Relaxed structures: Fm-3m Al(110) on R-3m Ba3V2O8(01-12)

4 cells of Al(110) on 1 of Ba3V2O8(01-12), with [1-10] along [2-1-10]; the film is strained by +2.2% and −1.5% in the plane and +0.2% along its normal. The learned potential PET-MAD placed the film on the substrate, for up to three pairs of terminations. DFT then relaxed up to 6 Å on each side of the interface, with the rest of the substrate held and the rest of the film rigid, and the same atoms of each slab alone.

The interface (36 Al, 12 Ba, 32 O and 8 V atoms), relaxed in r2SCAN+rVV10:
88
Lattice="5.7508 0 0 0 7.8337 0 0 0 44.8" pbc="T T F"
O 5.738 6.183 6.849
Ba 2.868 5.485 7.417
O 5.718 1.034 7.658
V 5.741 7.279 8.14
O 1.462 3.849 8.949
O 4.288 3.852 8.953
O 1.448 7.022 9.087
O 4.303 7.007 9.109
Ba 2.883 1.533 9.179
V 0 3.64 9.826
O 0.001 2.114 10.585
Ba 2.877 5.387 10.934
O 0 4.824 11.073
O 2.874 0.279 11.505
Ba 0.001 7.557 11.663
O 2.877 3.012 12.002
V 2.875 1.482 12.728
O 1.476 5.928 13.422
O 4.274 5.928 13.422
Ba 0 3.612 13.564
O 1.476 1.297 13.707
O 4.274 1.297 13.707
V 2.875 5.742 14.401
O 2.875 4.199 15.123
Ba 0 7.494 15.414
O 2.875 6.955 15.617
O 0 2.38 16.023
Ba 2.875 1.841 16.226
O 0 5.136 16.517
V 0 3.593 17.239
O 1.399 0.205 17.933
O 4.352 0.205 17.933
Ba 2.875 5.723 18.075
O 1.399 3.407 18.218
O 4.352 3.407 18.218
V 0 0.019 18.912
O 5.75 6.311 19.625
Ba 2.875 1.766 19.989
O 5.749 1.219 20.151
O 2.876 4.486 20.515
Ba 0 3.946 20.679
O 2.867 7.244 21.057
V 2.873 5.688 21.749
Ba 0.006 7.756 22.522
O 1.485 2.2 22.613
O 4.256 2.187 22.635
O 1.423 5.482 22.625
O 4.326 5.489 22.623
V 2.861 2.011 23.638
Ba 5.742 3.968 24.158
O 2.836 0.493 24.502
O 2.852 3.275 24.855
Al 2.84 7.755 26.274
Al 5.715 7.622 26.644
Al 2.847 3.541 26.67
Al 5.716 3.565 27.176
Al 1.475 5.671 27.853
Al 4.208 5.672 27.855
Al 1.462 1.587 28.074
Al 4.22 1.586 28.076
Al 5.716 7.49 29.443
Al 2.84 3.668 29.496
Al 2.84 7.485 29.475
Al 5.715 3.648 29.681
Al 1.4 1.631 30.93
Al 4.279 1.632 30.93
Al 1.396 5.603 30.932
Al 4.283 5.603 30.932
Al 2.839 3.62 32.416
Al 5.715 3.62 32.416
Al 2.839 7.537 32.416
Al 5.715 7.537 32.416
Al 1.403 1.66 33.847
Al 4.279 1.66 33.847
Al 1.403 5.576 33.847
Al 4.279 5.576 33.847
Al 2.84 3.618 35.219
Al 5.716 3.618 35.219
Al 2.84 7.535 35.219
Al 5.716 7.535 35.219
Al 1.403 1.66 36.688
Al 4.278 1.66 36.688
Al 1.403 5.577 36.688
Al 4.278 5.577 36.688
Al 2.841 3.62 38.007
Al 5.716 3.62 38.007
Al 2.841 7.537 38.007
Al 5.716 7.537 38.007

The slab of R-3m Ba3V2O8(01-12) alone (12 Ba, 32 O and 8 V atoms), relaxed in r2SCAN+rVV10:
52
Lattice="5.7508 0 0 0 7.8337 0 0 0 32" pbc="T T F"
O 5.738 6.183 7.019
Ba 2.868 5.485 7.588
O 5.718 1.034 7.828
V 5.741 7.279 8.31
O 1.462 3.849 9.119
O 4.288 3.852 9.124
Ba 2.883 1.533 9.349
O 1.448 7.022 9.257
O 4.303 7.007 9.279
V 0 3.64 9.996
O 0.001 2.114 10.755
Ba 2.877 5.387 11.104
O 0 4.824 11.243
O 2.874 0.279 11.675
Ba 0.001 7.557 11.833
O 2.877 3.012 12.173
V 2.875 1.482 12.898
O 1.476 5.928 13.592
O 4.274 5.928 13.592
Ba 0 3.612 13.735
O 1.476 1.297 13.877
O 4.274 1.297 13.877
V 2.875 5.742 14.571
O 2.875 4.199 15.293
Ba 0 7.494 15.584
O 2.875 6.955 15.787
O 0 2.38 16.193
Ba 2.875 1.841 16.396
O 0 5.136 16.687
V 0 3.593 17.409
O 1.399 0.205 18.103
O 4.352 0.205 18.103
Ba 2.875 5.723 18.245
O 1.399 3.407 18.388
O 4.352 3.407 18.388
V 0 0.019 19.082
O 5.745 6.322 19.806
Ba 2.867 1.765 20.158
O 0.021 1.229 20.3
O 2.81 4.488 20.728
Ba 5.747 3.956 20.875
O 2.94 7.201 21.239
V 2.856 5.666 21.981
O 4.273 2.385 22.552
Ba 5.596 7.782 22.63
O 4.313 5.413 22.845
O 1.391 5.494 22.869
O 1.436 2.155 22.977
V 3.028 2.018 23.717
O 3.405 0.465 24.209
Ba 0.014 3.861 24.428
O 3.192 3.135 24.977

The strained slab of Fm-3m Al(110) alone (36 Al atoms), relaxed in r2SCAN+rVV10:
36
Lattice="5.7508 0 0 0 7.8337 0 0 0 25.6" pbc="T T F"
Al 2.834 3.648 7.158
Al 5.709 3.648 7.158
Al 2.834 7.565 7.158
Al 5.71 7.565 7.158
Al 1.397 1.69 8.449
Al 4.272 1.69 8.449
Al 1.396 5.606 8.449
Al 4.272 5.606 8.449
Al 2.834 3.648 9.921
Al 5.709 3.648 9.921
Al 2.834 7.565 9.922
Al 5.709 7.565 9.921
Al 1.396 1.69 11.32
Al 4.272 1.69 11.32
Al 1.396 5.606 11.32
Al 4.272 5.606 11.32
Al 2.834 3.648 12.792
Al 5.709 3.648 12.792
Al 2.834 7.565 12.792
Al 5.709 7.565 12.792
Al 1.398 1.687 14.223
Al 4.273 1.687 14.223
Al 1.398 5.604 14.223
Al 4.273 5.604 14.223
Al 2.835 3.646 15.596
Al 5.71 3.646 15.596
Al 2.835 7.563 15.596
Al 5.71 7.563 15.596
Al 1.397 1.688 17.065
Al 4.272 1.688 17.065
Al 1.397 5.604 17.065
Al 4.272 5.604 17.065
Al 2.836 3.647 18.384
Al 5.711 3.647 18.384
Al 2.836 7.564 18.384
Al 5.711 7.564 18.384
